Relaxed crystal structures

CsKO (C2/m), relaxed in vdW-DF3-opt2:
{"group": "C2/m", "cell": {"a": 12.349, "b": 4.148, "c": 7.034, "beta": 106.32}, "sites": [["Cs", "4i", 0.1216, 0, 0.353], ["K", "4i", 0.3461, 0, 0.1318], ["O", "4i", 0.2458, 0, 0.7487]]}

KTlO (C2/m), relaxed in vdW-DF3-opt2:
{"group": "C2/m", "cell": {"a": 12.808, "b": 3.631, "c": 6.244, "beta": 107.09}, "sites": [["K", "4i", 0.1305, 0, 0.3463], ["Tl", "4i", 0.3653, 0, 0.1528], ["O", "4i", 0.2493, 0, 0.7788]]}

InOI (Pmmn), relaxed in vdW-DF3-opt2:
{"group": "Pmmn", "origin": 2, "cell": {"a": 4.056, "b": 3.837, "c": 9.367}, "sites": [["In", "2b", 0.25, 0.75, 0.106], ["O", "2a", 0.25, 0.25, 0.9721], ["I", "2a", 0.25, 0.25, 0.337]]}

SbOI (P4/nmm), relaxed in vdW-DF3-opt2:
{"group": "P4/nmm", "origin": 2, "cell": {"a": 3.905, "c": 9.114}, "sites": [["Sb", "2c", 0.25, 0.25, 0.1309], ["O", "2a", 0.75, 0.25, 0], ["I", "2c", 0.25, 0.25, 0.6685]]}

SbOI (Cmce), relaxed in vdW-DF3-opt2:
{"group": "Cmce", "cell": {"a": 5.574, "b": 5.57, "c": 18.194}, "sites": [["Sb", "8f", 0, 0.219, 0.0659], ["O", "8d", 0.239, 0, 0], ["I", "8f", 0, 0.234, 0.8337]]}

InOBr (P4/nmm), relaxed in vdW-DF3-opt2:
{"group": "P4/nmm", "origin": 2, "cell": {"a": 3.781, "c": 8.181}, "sites": [["In", "2c", 0.25, 0.25, 0.1297], ["O", "2a", 0.75, 0.25, 0], ["Br", "2c", 0.25, 0.25, 0.6676]]}

SbOBr (P4/nmm), relaxed in vdW-DF3-opt2:
{"group": "P4/nmm", "origin": 2, "cell": {"a": 3.827, "c": 8.171}, "sites": [["Sb", "2c", 0.25, 0.25, 0.1495], ["O", "2a", 0.75, 0.25, 0], ["Br", "2c", 0.25, 0.25, 0.6604]]}

GaOI (Pca21), relaxed in vdW-DF3-opt2:
{"group": "Pca2_1", "cell": {"a": 5.931, "b": 9.331, "c": 5.213}, "sites": [["Ga", "4a", 0.4099, 0.0901, 0.28], ["O", "4a", 0.3692, 0.0322, 0.6245], ["I", "4a", 0.5042, 0.3424, 0.1738]]}

InOI (Pca21), relaxed in vdW-DF3-opt2:
{"group": "Pca2_1", "cell": {"a": 6.27, "b": 9.494, "c": 5.591}, "sites": [["In", "4a", 0.4212, 0.1079, 0.28], ["O", "4a", 0.3697, 0.0409, 0.6264], ["I", "4a", 0.509, 0.3518, 0.0616]]}

InOI (Cmcm), relaxed in vdW-DF3-opt2:
{"group": "Cmcm", "cell": {"a": 3.828, "b": 19.859, "c": 4.06}, "sites": [["In", "4c", 0, 0.7, 0.25], ["O", "4c", 0, 0.2633, 0.25], ["I", "4c", 0, 0.0909, 0.25]]}
